Relaxed structures: R-3c Ti2O3(11-20) on Pm-3m LuPd(100)

2 cells of Ti2O3(11-20) on 7 of LuPd(100), with [2-201] along [012]; the film is strained by +2.9% and −3.0% in the plane and +0.3% along its normal. The learned potential PET-MAD placed the film on the substrate, for up to three pairs of terminations. DFT then relaxed up to 6 Å on each side of the interface, with the rest of the substrate held and the rest of the film rigid, and the same atoms of each slab alone.

The interface (28 Lu, 60 O, 28 Pd and 40 Ti atoms), relaxed in r2SCAN+rVV10:
156
Lattice="3.3955 6.791 0 -10.1865 3.3955 0 0 0 40.32" pbc="T T F"
Pd -1.7 1.691 7.455
Pd -8.491 5.086 7.455
Pd -5.096 5.086 7.455
Pd -1.7 5.086 7.455
Pd 1.695 5.086 7.455
Pd -5.096 8.482 7.455
Pd -1.7 8.482 7.455
Lu -6.791 3.388 8.886
Lu -3.396 3.388 8.886
Lu 0 3.388 8.886
Lu -6.791 6.783 8.886
Lu -3.396 6.783 8.886
Lu 0 6.783 8.886
Lu -6.791 10.179 8.886
Pd -1.7 1.695 10.653
Pd -8.491 5.091 10.653
Pd -5.096 5.091 10.653
Pd -1.7 5.091 10.653
Pd 1.695 5.091 10.653
Pd -5.096 8.486 10.653
Pd -1.7 8.486 10.653
Lu 0 0 12.331
Lu -6.791 3.395 12.331
Lu -3.396 3.395 12.331
Lu 0 3.395 12.331
Lu -6.791 6.791 12.331
Lu -3.396 6.791 12.331
Lu 0 6.791 12.331
Pd -5.093 1.698 14.029
Pd -1.698 1.698 14.029
Pd -8.489 5.093 14.029
Pd -5.093 5.093 14.029
Pd -1.698 5.093 14.029
Pd 1.698 5.093 14.029
Pd -5.093 8.489 14.029
Lu 0.015 6.799 15.644
Lu -0.024 0.027 15.75
Lu -6.821 3.392 15.713
Lu -3.369 3.386 15.704
Lu -6.812 6.79 15.666
Lu -3.408 6.764 15.723
Lu 0.035 3.419 15.754
Pd -5.155 1.717 17.265
Pd -5.131 5.024 17.321
Pd -5.164 8.479 17.284
Pd -1.622 1.805 17.409
Pd -8.509 5.019 17.374
Pd -1.579 5.145 17.389
Pd 1.75 5.163 17.419
Lu -6.767 6.622 18.93
Lu -0.093 7.014 18.866
Lu -3.337 3.639 19.036
Lu -3.62 6.768 19.114
Lu -6.717 3.21 19.198
Lu 0.193 3.553 19.237
Lu -0.03 0.074 19.28
O -8.516 2.896 20.506
O -4.78 3.297 20.593
O -5.283 6.862 20.634
O 0.213 1.815 20.668
O -0.719 7.284 20.861
O -0.189 4.591 21.071
Ti -8.3 4.578 21.531
Ti -5.578 4.909 21.52
Ti -1.84 5.721 21.648
Ti -3.604 2.169 21.748
Ti 0.821 6.168 21.726
Ti -1.033 2.845 21.803
Ti -6.863 7.459 21.779
Ti -4.151 8.319 21.785
O -6.802 3.209 22.404
O -2.55 3.977 22.439
O -1.984 1.198 22.502
O -7.284 5.823 22.651
O -2.981 7.012 22.665
O 2.161 5.247 22.75
O -5.505 7.926 23.196
O -0.539 6.027 23.277
O -9.429 3.974 23.404
O -4.933 4.957 23.442
O -4.376 2.199 23.54
O 0.136 3.211 23.485
Ti -0.882 1.533 24.183
Ti -5.955 3.301 24.183
Ti -3.389 3.882 24.229
Ti -4.27 6.671 24.219
Ti 0.801 4.93 24.263
Ti -8.473 5.58 24.26
Ti -1.703 7.264 24.272
Ti -6.735 9.074 24.263
O -2.704 5.615 25.045
O 1.79 6.593 25.028
O -7.764 7.346 25.041
O -3.3 8.343 24.997
O -2.127 2.713 25.215
O -7.216 4.415 25.224
O 0.411 1.859 25.81
O -4.682 3.582 25.819
O -0.122 4.771 26.026
O -5.216 6.481 26.001
O -0.756 7.462 26.025
O -5.838 9.168 26.016
Ti -3.416 2.382 26.805
Ti -0.842 3.063 26.805
Ti -8.51 4.079 26.805
Ti -5.935 4.761 26.805
Ti -1.718 5.778 26.762
Ti 0.856 6.458 26.762
Ti -6.811 7.475 26.762
Ti -4.237 8.156 26.762
O -1.812 1.371 27.568
O -6.905 3.069 27.568
O -2.445 4.072 27.568
O -7.538 5.769 27.568
O 2.116 5.266 27.797
O -2.977 6.964 27.797
O -0.43 6.115 28.352
O -5.523 7.813 28.352
O -4.309 2.17 28.547
O 0.05 3.269 28.55
O -9.402 3.868 28.547
O -5.043 4.967 28.55
Ti -0.811 1.5 29.261
Ti -5.904 3.198 29.261
Ti -3.447 3.938 29.26
Ti -8.54 5.636 29.26
Ti 0.812 4.917 29.389
Ti -4.281 6.615 29.389
Ti -1.672 7.31 29.39
Ti -6.766 9.008 29.39
O -2.66 5.628 30.139
O 1.798 6.602 30.139
O -7.753 7.326 30.139
O -3.295 8.299 30.139
O -2.127 2.719 30.235
O -7.22 4.417 30.235
O 0.418 1.87 30.89
O -4.675 3.567 30.89
O -0.173 4.789 31.162
O -5.266 6.487 31.162
O -0.689 7.438 31.169
O -5.783 9.136 31.169
Ti -3.316 2.43 31.75
Ti -0.938 3.009 31.746
Ti -8.409 4.128 31.75
Ti -6.031 4.707 31.746
Ti -1.879 5.789 31.918
Ti 1.02 6.441 31.917
Ti -6.972 7.487 31.918
Ti -4.073 8.139 31.917
O -1.853 1.369 32.566
O -6.946 3.066 32.566
O -2.401 4.066 32.57
O -7.494 5.763 32.57
O 2.115 5.266 32.803
O -2.978 6.963 32.803

The strained slab of R-3c Ti2O3(11-20) alone (60 O and 40 Ti atoms), relaxed in r2SCAN+rVV10:
100
Lattice="3.3955 6.791 0 -10.1865 3.3955 0 0 0 25.6" pbc="T T F"
O 0.436 1.902 6.841
O -4.657 3.6 6.841
O -0.162 4.793 6.99
O -5.255 6.491 6.99
O -0.663 7.501 6.99
O -5.756 9.198 6.99
Ti -3.519 2.41 7.649
Ti -0.702 3.093 7.649
Ti -8.612 4.107 7.649
Ti -5.795 4.791 7.649
Ti -1.595 5.882 7.816
Ti 0.769 6.411 7.816
Ti -6.688 7.58 7.816
Ti -4.324 8.109 7.816
O -1.862 1.392 8.471
O -6.955 3.09 8.471
O -2.359 4.111 8.47
O -7.452 5.808 8.47
O 2.134 5.298 8.715
O -2.959 6.996 8.715
O -0.413 6.147 9.363
O -5.506 7.844 9.363
O -4.348 2.266 9.457
O 0.128 3.237 9.457
O -9.441 3.963 9.457
O -4.966 4.935 9.457
Ti -0.87 1.604 10.188
Ti -5.963 3.301 10.188
Ti -3.351 3.899 10.188
Ti -8.444 5.596 10.188
Ti 0.882 4.928 10.306
Ti -4.211 6.626 10.306
Ti -1.708 7.365 10.306
Ti -6.801 9.063 10.306
O -2.612 5.623 11.029
O 1.787 6.67 11.03
O -7.706 7.32 11.029
O -3.306 8.368 11.03
O -2.11 2.751 11.216
O -7.204 4.449 11.216
O 0.436 1.903 11.811
O -4.657 3.601 11.811
O -0.09 4.801 12.04
O -5.183 6.498 12.04
O -0.735 7.493 12.04
O -5.829 9.191 12.04
Ti -3.398 2.411 12.816
Ti -0.823 3.093 12.816
Ti -8.491 4.109 12.816
Ti -5.917 4.791 12.816
Ti -1.7 5.807 12.773
Ti 0.874 6.488 12.774
Ti -6.793 7.505 12.773
Ti -4.219 8.185 12.774
O -1.794 1.401 13.579
O -6.887 3.099 13.579
O -2.427 4.101 13.579
O -7.52 5.799 13.579
O 2.134 5.296 13.808
O -2.959 6.994 13.808
O -0.412 6.145 14.363
O -5.505 7.842 14.363
O -4.291 2.2 14.558
O 0.068 3.299 14.561
O -9.384 3.897 14.558
O -5.025 4.997 14.561
Ti -0.792 1.53 15.272
Ti -5.886 3.228 15.272
Ti -3.428 3.968 15.271
Ti -8.522 5.666 15.271
Ti 0.83 4.947 15.401
Ti -4.263 6.645 15.401
Ti -1.654 7.34 15.402
Ti -6.748 9.037 15.402
O -2.109 2.749 16.246
O -7.202 4.447 16.246
O -2.641 5.658 16.151
O 1.816 6.631 16.151
O -7.735 7.356 16.151
O -3.277 8.329 16.151
O 0.436 1.899 16.902
O -4.657 3.597 16.902
O -0.155 4.819 17.173
O -5.248 6.517 17.173
O -0.671 7.468 17.18
O -5.765 9.166 17.18
Ti -3.298 2.46 17.761
Ti -0.92 3.038 17.757
Ti -8.391 4.157 17.761
Ti -6.013 4.736 17.757
Ti -1.861 5.819 17.929
Ti 1.038 6.471 17.928
Ti -6.954 7.517 17.929
Ti -4.055 8.168 17.928
O -1.835 1.398 18.577
O -6.928 3.096 18.577
O -2.383 4.095 18.581
O -7.476 5.793 18.581
O 2.133 5.295 18.814
O -2.96 6.993 18.814

The interface (28 Lu, 60 O, 28 Pd and 40 Ti atoms), relaxed in r2SCAN+rVV10:
156
Lattice="3.3955 6.791 0 -10.1865 3.3955 0 0 0 38.4" pbc="T T F"
Lu -10.181 3.394 6.687
Lu -6.786 3.394 6.687
Lu -3.39 3.394 6.687
Lu 0.005 3.394 6.687
Lu -6.786 6.789 6.687
Lu -3.39 6.789 6.687
Lu 0.005 6.789 6.687
Pd -1.696 1.696 8.234
Pd -8.487 5.091 8.234
Pd -5.091 5.091 8.234
Pd -1.696 5.091 8.234
Pd 1.7 5.091 8.234
Pd -5.091 8.487 8.234
Pd -1.696 8.487 8.234
Lu -10.184 3.396 10.028
Lu -6.788 3.396 10.028
Lu -3.393 3.397 10.028
Lu 0.003 3.397 10.028
Lu -6.788 6.792 10.028
Lu -3.393 6.792 10.028
Lu 0.003 6.792 10.028
Pd -5.093 1.698 11.7
Pd -1.698 1.698 11.7
Pd -8.489 5.093 11.7
Pd -5.093 5.093 11.7
Pd -1.698 5.093 11.7
Pd 1.698 5.093 11.7
Pd -5.093 8.489 11.7
Lu 0 0 13.397
Lu -6.791 3.395 13.397
Lu -3.396 3.395 13.397
Lu 0 3.395 13.397
Lu -6.791 6.791 13.397
Lu -3.396 6.791 13.397
Lu 0 6.791 13.397
Pd -1.693 1.827 15.045
Pd 1.769 5.038 15.015
Pd -8.45 5.109 14.995
Pd -5.044 8.433 15.043
Pd -5.154 1.845 15.171
Pd -1.833 5.04 15.154
Pd -5.035 5.054 15.182
Lu 0.094 6.822 16.439
Lu -10.066 3.42 16.528
Lu -0.019 3.435 16.738
Lu -6.897 6.679 16.693
Lu -3.339 6.892 16.83
Lu -3.311 3.568 17.525
Lu -6.745 3.279 17.651
Pd -1.564 1.484 18.003
Pd 1.743 5.226 17.968
Pd -5.152 5.474 18.226
Pd -1.265 8.146 18.233
Pd -5.522 8.459 18.191
Pd -8.914 5.058 18.322
Pd -1.137 5.345 18.29
O -2.685 4.075 19.618
O -6.889 3.092 19.827
O -7.572 6.029 19.911
O 1.991 5.568 20.131
O -3.027 7.139 20.079
O -1.945 1.292 20.157
Ti -0.242 0.319 20.372
Ti 0.287 6.547 20.351
Ti -1.282 3.1 20.506
Ti 1.326 3.767 20.543
Ti -3.718 5.428 20.54
Ti -5.409 1.982 20.593
Ti -6.353 4.829 20.591
Ti -4.659 8.17 20.566
O -0.31 4.813 21.346
O 0.307 2.079 21.379
O -4.772 3.744 21.409
O -5.299 6.463 21.406
O -0.766 7.63 21.61
O -5.892 9.41 21.553
O -3.358 8.546 22.16
O 1.76 6.828 22.331
O -2.17 2.943 22.375
O -7.286 4.639 22.39
O -2.837 5.601 22.384
O -7.95 7.321 22.403
Ti -2.864 1.221 23.136
Ti -7.988 2.934 23.138
Ti -3.808 3.947 23.099
Ti -1.205 4.601 23.075
Ti -8.916 5.654 23.074
Ti -6.309 6.296 23.106
Ti -2.117 7.317 23.137
Ti -7.222 9.034 23.133
O -4.502 2.2 23.899
O -9.585 3.915 23.928
O -0.516 6.332 23.934
O -5.597 8.043 23.894
O 0.038 3.43 24.091
O -5.054 5.123 24.097
O -2.505 4.272 24.7
O -7.603 5.973 24.703
O -1.967 1.378 24.903
O -7.055 3.072 24.893
O 2.055 5.475 24.899
O -3.046 7.173 24.895
Ti -0.369 0.371 25.638
Ti -5.463 2.068 25.638
Ti 0.453 6.481 25.637
Ti -4.641 8.179 25.637
Ti -1.246 3.085 25.68
Ti 1.329 3.767 25.68
Ti -6.339 4.783 25.68
Ti -3.764 5.465 25.68
O 0.358 2.075 26.443
O -4.735 3.773 26.443
O -0.275 4.775 26.443
O -5.368 6.473 26.443
O -0.807 7.667 26.672
O -5.9 9.365 26.672
O 1.74 6.819 27.227
O -3.353 8.516 27.227
O -2.139 2.874 27.422
O -7.232 4.571 27.422
O -2.873 5.671 27.425
O -7.966 7.368 27.425
Ti -3.733 3.902 28.136
Ti -1.276 4.642 28.136
Ti -8.827 5.599 28.136
Ti -6.369 6.34 28.136
Ti -2.897 1.222 28.266
Ti -7.991 2.92 28.266
Ti -2.11 7.319 28.265
Ti -7.204 9.016 28.265
O -4.52 2.212 29.015
O -9.614 3.91 29.015
O -0.489 6.332 29.015
O -5.583 8.03 29.015
O 0.044 3.423 29.11
O -5.05 5.121 29.11
O -2.505 4.271 29.766
O -7.598 5.969 29.766
O -1.915 1.351 30.044
O -7.008 3.049 30.044
O 1.998 5.493 30.038
O -3.096 7.191 30.038
Ti -1.145 3.134 30.625
Ti 1.232 3.712 30.621
Ti -6.239 4.831 30.625
Ti -3.861 5.41 30.621
Ti -0.205 0.354 30.792
Ti -5.298 2.051 30.792
Ti 0.292 6.493 30.793
Ti -4.802 8.191 30.793
O 0.318 2.072 31.441
O -4.776 3.77 31.441
O -0.231 4.769 31.445
O -5.324 6.467 31.445
O -0.808 7.667 31.678
O -5.901 9.365 31.678
